Relaxed structures from a DFT study of SiI2N(CH3)2 adsorbed on Si-terminated NbSi2(10-12)

They can include metastable forms and reference structures, such as a clean host or a free molecule. Learned potentials proposed many of the starting structures, and made any amorphous part.

A slab (C2H6I2NNb27Si61), relaxed in rev-vdW-DF2 with the first 45 atoms held:
99
Lattice="14.3393 0 0 -4.658 10.7008 0 0 0 25" pbc="T T F"
Si 10.837 1.617 6
Si 6.56 2.243 6.037
Si -0.275 5.184 6
Si 9.787 5.81 6.037
Si 2.952 8.751 6
Si -1.325 9.377 6.037
Si 13.782 0.504 6.487
Si 2.67 4.071 6.487
Si 5.897 7.638 6.487
Nb 8.364 0.541 6.881
Si 4.105 1.081 6.863
Nb 11.592 4.108 6.881
Si 7.332 4.648 6.863
Nb 0.479 7.674 6.881
Si 10.559 8.215 6.863
Nb 0.284 2.986 7.313
Nb 3.511 6.553 7.313
Nb 6.738 10.12 7.313
Nb 1.702 0.082 7.744
Nb 4.929 3.648 7.744
Nb 8.156 7.215 7.744
Si 9.119 3.031 7.763
Si -1.993 6.598 7.763
Si 1.234 10.165 7.763
Si 12.238 1.901 8.138
Si 1.126 5.468 8.138
Si 4.353 9.035 8.138
Si 6.803 2.023 8.588
Si 2.526 2.649 8.626
Si 10.03 5.59 8.588
Si 5.753 6.216 8.626
Si -1.082 9.157 8.588
Si 8.981 9.783 8.626
Si 9.748 0.911 9.076
Si -1.364 4.478 9.076
Si 1.863 8.045 9.076
Nb 4.331 0.947 9.47
Si 0.071 1.487 9.451
Nb 7.558 4.514 9.47
Si 3.298 5.054 9.451
Nb 10.785 8.081 9.47
Si 6.525 8.621 9.451
Nb 10.589 3.393 9.901
Nb -0.523 6.96 9.901
Nb 2.704 10.526 9.901
Nb 12.002 0.495 10.307
Si 5.089 3.429 10.322
Nb 0.891 4.065 10.31
Si 8.306 6.99 10.317
Nb 4.118 7.627 10.313
Si -2.796 10.571 10.334
Si 8.218 2.305 10.708
Si 11.447 5.868 10.704
Si 0.336 9.427 10.745
Si 2.716 2.416 11.222
Si 12.83 3.064 11.166
Si 1.72 6.645 11.18
Si 9.163 9.571 11.24
Si 4.952 10.2 11.18
Si 5.959 6.003 11.263
Si 5.729 1.328 11.684
Si 8.924 4.892 11.71
Si -2.151 8.461 11.703
Nb 0.303 1.393 12.021
Nb 3.536 4.95 12.035
Nb 6.771 8.516 12.043
Si 10.456 1.894 12.203
Si -0.623 5.433 12.204
Si 2.589 9.019 12.217
Nb 6.584 3.775 12.416
Nb 9.807 7.342 12.39
Nb 3.368 0.215 12.465
Si 12.282 0.218 12.938
Nb 7.974 0.891 12.873
Nb 11.178 4.431 12.853
Nb 0.089 8.007 12.936
Si 1.179 3.741 12.957
Si 4.391 7.361 12.951
Si 4.196 2.67 13.157
Si 7.442 6.204 13.22
Si -3.672 9.825 13.276
Si 1.714 6.117 13.549
Si -2.231 6.771 13.484
Si 12.789 2.599 13.553
Si 8.912 3.294 13.604
Si 4.922 9.729 13.578
Si 1.086 10.457 13.572
Si -1.687 10.581 14.977
H 0.531 1.373 15.244
N -3.517 10.029 15.286
H 13.577 0.194 15.635
H -3.29 7.954 15.724
C 0.299 0.447 15.788
I -0.307 8.488 15.921
H 9.43 8.63 16.042
C -3.828 8.83 16.102
H 0.496 0.604 16.859
I 3.432 1.495 16.878
H -3.544 9.011 17.151

A slab (C2H6I2NNb27Si61), relaxed in rev-vdW-DF2 with the first 45 atoms held:
99
Lattice="14.3393 0 0 -4.658 10.7008 0 0 0 25" pbc="T T F"
Si 10.837 1.617 6
Si 6.56 2.243 6.037
Si -0.275 5.184 6
Si 9.787 5.81 6.037
Si 2.952 8.751 6
Si -1.325 9.377 6.037
Si 13.782 0.504 6.487
Si 2.67 4.071 6.487
Si 5.897 7.638 6.487
Nb 8.364 0.541 6.881
Si 4.105 1.081 6.863
Nb 11.592 4.108 6.881
Si 7.332 4.648 6.863
Nb 0.479 7.674 6.881
Si 10.559 8.215 6.863
Nb 0.284 2.986 7.313
Nb 3.511 6.553 7.313
Nb 6.738 10.12 7.313
Nb 1.702 0.082 7.744
Nb 4.929 3.648 7.744
Nb 8.156 7.215 7.744
Si 9.119 3.031 7.763
Si -1.993 6.598 7.763
Si 1.234 10.165 7.763
Si 12.238 1.901 8.138
Si 1.126 5.468 8.138
Si 4.353 9.035 8.138
Si 6.803 2.023 8.588
Si 2.526 2.649 8.626
Si 10.03 5.59 8.588
Si 5.753 6.216 8.626
Si -1.082 9.157 8.588
Si 8.981 9.783 8.626
Si 9.748 0.911 9.076
Si -1.364 4.478 9.076
Si 1.863 8.045 9.076
Nb 4.331 0.947 9.47
Si 0.071 1.487 9.451
Nb 7.558 4.514 9.47
Si 3.298 5.054 9.451
Nb 10.785 8.081 9.47
Si 6.525 8.621 9.451
Nb 10.589 3.393 9.901
Nb -0.523 6.96 9.901
Nb 2.704 10.526 9.901
Nb 12.01 0.486 10.312
Si 5.082 3.419 10.327
Nb 0.895 4.055 10.306
Si 8.336 6.993 10.343
Nb 4.111 7.63 10.303
Si -2.8 10.552 10.321
Si 8.226 2.303 10.714
Si 11.437 5.893 10.719
Si 0.327 9.438 10.709
Si 12.844 3.047 11.14
Si 5.92 5.969 11.179
Si 1.725 6.632 11.175
Si 4.945 10.2 11.184
Si 2.729 2.429 11.263
Si 9.172 9.545 11.257
Si 5.704 1.322 11.703
Si 8.938 4.91 11.744
Si -2.184 8.45 11.717
Nb 0.315 1.372 12.033
Nb 3.532 4.942 12.037
Nb 6.739 8.51 12.019
Si 10.439 1.89 12.228
Si -0.632 5.449 12.189
Si 2.564 9.018 12.205
Nb 3.355 0.2 12.409
Nb 6.582 3.77 12.427
Nb 9.792 7.342 12.499
Nb 7.95 0.854 12.836
Nb 11.229 4.439 12.85
Si 1.155 3.796 12.94
Si 4.39 7.32 12.939
Nb 0.079 8.011 12.865
Si 12.231 0.197 12.963
Si 4.223 2.631 13.213
Si 7.282 6.226 13.16
Si -3.669 9.806 13.185
Si 12.829 2.561 13.514
Si 1.706 6.174 13.573
Si -2.125 6.822 13.593
Si 4.848 9.662 13.573
Si 1.03 10.432 13.604
Si 8.873 3.206 13.656
Si 10.541 4.703 15.286
H 10.716 1.896 15.553
N 9.198 3.399 15.627
I 9.224 6.965 15.573
H 9.082 1.309 15.983
H 7.455 4.556 15.999
C 9.803 2.129 16.122
H 7.32 2.821 16.405
C 7.986 3.698 16.427
H 10.06 2.235 17.186
I 11.921 4.719 17.396
H 8.274 3.917 17.467

A slab (C2H6I2NNb27Si61), relaxed in rev-vdW-DF2 with the first 45 atoms held:
99
Lattice="14.3393 0 0 -4.658 10.7008 0 0 0 25" pbc="T T F"
Si 10.837 1.617 6
Si 6.56 2.243 6.037
Si -0.275 5.184 6
Si 9.787 5.81 6.037
Si 2.952 8.751 6
Si -1.325 9.377 6.037
Si 13.782 0.504 6.487
Si 2.67 4.071 6.487
Si 5.897 7.638 6.487
Nb 8.364 0.541 6.881
Si 4.105 1.081 6.863
Nb 11.592 4.108 6.881
Si 7.332 4.648 6.863
Nb 0.479 7.674 6.881
Si 10.559 8.215 6.863
Nb 0.284 2.986 7.313
Nb 3.511 6.553 7.313
Nb 6.738 10.12 7.313
Nb 1.702 0.082 7.744
Nb 4.929 3.648 7.744
Nb 8.156 7.215 7.744
Si 9.119 3.031 7.763
Si -1.993 6.598 7.763
Si 1.234 10.165 7.763
Si 12.238 1.901 8.138
Si 1.126 5.468 8.138
Si 4.353 9.035 8.138
Si 6.803 2.023 8.588
Si 2.526 2.649 8.626
Si 10.03 5.59 8.588
Si 5.753 6.216 8.626
Si -1.082 9.157 8.588
Si 8.981 9.783 8.626
Si 9.748 0.911 9.076
Si -1.364 4.478 9.076
Si 1.863 8.045 9.076
Nb 4.331 0.947 9.47
Si 0.071 1.487 9.451
Nb 7.558 4.514 9.47
Si 3.298 5.054 9.451
Nb 10.785 8.081 9.47
Si 6.525 8.621 9.451
Nb 10.589 3.393 9.901
Nb -0.523 6.96 9.901
Nb 2.704 10.526 9.901
Nb 12.002 0.488 10.307
Si 5.096 3.433 10.307
Nb 0.904 4.057 10.319
Si 8.304 6.992 10.316
Nb 4.118 7.622 10.298
Si -2.81 10.563 10.316
Si 8.22 2.298 10.702
Si 11.451 5.86 10.702
Si 0.347 9.435 10.739
Si 12.838 3.058 11.183
Si 5.96 6.005 11.245
Si 1.713 6.638 11.16
Si 9.187 9.569 11.222
Si 4.955 10.193 11.179
Si 2.742 2.419 11.269
Si 8.929 4.904 11.709
Si -2.163 8.475 11.714
Si 5.67 1.338 11.799
Nb 0.31 1.384 12.032
Nb 3.535 4.974 12.01
Nb 6.77 8.51 12.037
Si 10.471 1.865 12.207
Si -0.625 5.44 12.211
Si 2.588 9.032 12.186
Nb 3.33 0.174 12.435
Nb 6.593 3.777 12.381
Nb 9.788 7.354 12.403
Nb 7.976 0.868 12.838
Nb 11.18 4.393 12.829
Si 4.391 7.365 12.926
Nb 0.101 8.013 12.933
Si 12.296 0.187 12.953
Si 1.179 3.786 12.97
Si 4.192 2.813 13.243
Si 7.415 6.197 13.215
Si -3.761 9.787 13.232
Si 1.79 6.203 13.541
Si -2.284 6.704 13.475
Si 12.759 2.527 13.579
Si 8.925 3.257 13.56
Si 4.917 9.722 13.583
Si 1.016 10.434 13.73
Si 3.561 1.158 14.798
H 6.249 2.556 15.143
N 5.229 0.723 15.522
I -1.115 7.391 15.634
C 6.13 1.82 15.945
H 7.121 1.406 16.195
H -0.282 9.716 16.453
C 0.502 10.454 16.643
I 2.161 2.004 16.694
H 5.704 2.318 16.832
H 1.471 9.942 16.753
H 4.919 0.289 17.574

A slab (C2H6I2NNb27Si61), relaxed in rev-vdW-DF2 with the first 45 atoms held:
99
Lattice="14.3393 0 0 -4.658 10.7008 0 0 0 25" pbc="T T F"
Si 10.837 1.617 6
Si 6.56 2.243 6.037
Si -0.275 5.184 6
Si 9.787 5.81 6.037
Si 2.952 8.751 6
Si -1.325 9.377 6.037
Si 13.782 0.504 6.487
Si 2.67 4.071 6.487
Si 5.897 7.638 6.487
Nb 8.364 0.541 6.881
Si 4.105 1.081 6.863
Nb 11.592 4.108 6.881
Si 7.332 4.648 6.863
Nb 0.479 7.674 6.881
Si 10.559 8.215 6.863
Nb 0.284 2.986 7.313
Nb 3.511 6.553 7.313
Nb 6.738 10.12 7.313
Nb 1.702 0.082 7.744
Nb 4.929 3.648 7.744
Nb 8.156 7.215 7.744
Si 9.119 3.031 7.763
Si -1.993 6.598 7.763
Si 1.234 10.165 7.763
Si 12.238 1.901 8.138
Si 1.126 5.468 8.138
Si 4.353 9.035 8.138
Si 6.803 2.023 8.588
Si 2.526 2.649 8.626
Si 10.03 5.59 8.588
Si 5.753 6.216 8.626
Si -1.082 9.157 8.588
Si 8.981 9.783 8.626
Si 9.748 0.911 9.076
Si -1.364 4.478 9.076
Si 1.863 8.045 9.076
Nb 4.331 0.947 9.47
Si 0.071 1.487 9.451
Nb 7.558 4.514 9.47
Si 3.298 5.054 9.451
Nb 10.785 8.081 9.47
Si 6.525 8.621 9.451
Nb 10.589 3.393 9.901
Nb -0.523 6.96 9.901
Nb 2.704 10.526 9.901
Nb 12.005 0.492 10.306
Si 5.087 3.432 10.325
Nb 0.895 4.071 10.313
Si 8.309 6.99 10.326
Nb 4.121 7.626 10.31
Si -2.805 10.559 10.319
Si 8.22 2.304 10.714
Si 11.445 5.872 10.712
Si 0.34 9.445 10.707
Si 2.731 2.43 11.24
Si 12.836 3.065 11.18
Si 1.746 6.666 11.154
Si 4.951 10.199 11.169
Si 5.953 6 11.265
Si 9.179 9.56 11.252
Si 5.713 1.342 11.686
Si 8.937 4.894 11.714
Si -2.172 8.47 11.713
Nb 0.304 1.368 12.037
Nb 3.528 4.949 12.04
Nb 6.76 8.514 12.044
Si 10.461 1.903 12.214
Si -0.652 5.441 12.223
Si 2.578 9.042 12.216
Nb 3.356 0.215 12.393
Nb 6.585 3.775 12.412
Nb 9.816 7.339 12.411
Si 12.266 0.212 12.942
Nb 7.963 0.894 12.865
Si 1.175 3.717 12.908
Nb 11.199 4.45 12.871
Si 4.365 7.37 12.942
Nb 0.11 8.028 12.894
Si 4.207 2.63 13.207
Si 7.43 6.2 13.217
Si -3.692 9.76 13.213
Si 12.778 2.566 13.572
Si 8.918 3.3 13.609
Si 1.62 6.002 13.578
Si -2.199 6.86 13.583
Si 4.955 9.77 13.564
Si 1.013 10.453 13.591
Si 0.858 7.815 15.385
H -0.467 5.226 15.489
N 1.535 5.982 15.523
H 0.808 4.005 15.786
H 3.619 6.299 15.825
H 3.066 4.607 15.998
C 0.487 5.036 16
C 2.814 5.66 16.204
I 2.77 9.099 16.471
H 0.346 5.167 17.083
I -0.862 8.044 17.23
H 2.706 5.81 17.288

A slab (C2H6I2NNb27Si61), relaxed in rev-vdW-DF2 with the first 45 atoms held:
99
Lattice="14.3393 0 0 -4.658 10.7008 0 0 0 25" pbc="T T F"
Si 10.837 1.617 6
Si 6.56 2.243 6.037
Si -0.275 5.184 6
Si 9.787 5.81 6.037
Si 2.952 8.751 6
Si -1.325 9.377 6.037
Si 13.782 0.504 6.487
Si 2.67 4.071 6.487
Si 5.897 7.638 6.487
Nb 8.364 0.541 6.881
Si 4.105 1.081 6.863
Nb 11.592 4.108 6.881
Si 7.332 4.648 6.863
Nb 0.479 7.674 6.881
Si 10.559 8.215 6.863
Nb 0.284 2.986 7.313
Nb 3.511 6.553 7.313
Nb 6.738 10.12 7.313
Nb 1.702 0.082 7.744
Nb 4.929 3.648 7.744
Nb 8.156 7.215 7.744
Si 9.119 3.031 7.763
Si -1.993 6.598 7.763
Si 1.234 10.165 7.763
Si 12.238 1.901 8.138
Si 1.126 5.468 8.138
Si 4.353 9.035 8.138
Si 6.803 2.023 8.588
Si 2.526 2.649 8.626
Si 10.03 5.59 8.588
Si 5.753 6.216 8.626
Si -1.082 9.157 8.588
Si 8.981 9.783 8.626
Si 9.748 0.911 9.076
Si -1.364 4.478 9.076
Si 1.863 8.045 9.076
Nb 4.331 0.947 9.47
Si 0.071 1.487 9.451
Nb 7.558 4.514 9.47
Si 3.298 5.054 9.451
Nb 10.785 8.081 9.47
Si 6.525 8.621 9.451
Nb 10.589 3.393 9.901
Nb -0.523 6.96 9.901
Nb 2.704 10.526 9.901
Nb 12.007 0.481 10.3
Si 5.072 3.43 10.325
Nb 0.891 4.06 10.305
Si 8.317 6.988 10.32
Nb 4.12 7.63 10.312
Si -2.81 10.555 10.32
Si 8.228 2.294 10.739
Si 11.452 5.871 10.698
Si 0.333 9.434 10.713
Si 2.728 2.435 11.22
Si 12.845 3.062 11.177
Si 5.933 5.976 11.207
Si 1.721 6.625 11.186
Si 9.188 9.562 11.249
Si 4.95 10.195 11.163
Si 5.713 1.357 11.698
Si 8.939 4.895 11.726
Si -2.19 8.464 11.721
Nb 0.312 1.374 12.037
Nb 3.528 4.948 12.03
Nb 6.76 8.513 12.031
Si 10.495 1.873 12.182
Si -0.642 5.445 12.215
Si 2.614 8.993 12.222
Nb 3.326 0.228 12.415
Nb 9.805 7.333 12.41
Nb 6.586 3.769 12.461
Nb 11.219 4.448 12.827
Nb 0.071 7.964 12.848
Si 12.285 0.227 12.935
Nb 7.977 0.879 12.906
Si 1.168 3.755 12.947
Si 4.399 7.325 12.965
Si 7.372 6.242 13.141
Si 4.123 2.671 13.234
Si -3.704 9.767 13.225
Si 0.954 10.296 13.439
Si 4.971 9.732 13.542
Si 12.805 2.591 13.583
Si 8.994 3.269 13.637
Si 1.646 6.095 13.582
Si -2.195 6.831 13.591
Si 6.736 3.543 14.97
N 8.549 3.701 15.549
H 8.336 5.831 15.456
I 6.672 0.688 15.661
H 9.955 5.245 15.923
H 9.251 1.74 16.02
C 8.873 5.068 16.036
C 9.235 2.745 16.457
H 10.275 3.081 16.589
I 5.417 4.396 16.944
H 8.579 5.156 17.093
H 8.73 2.725 17.436
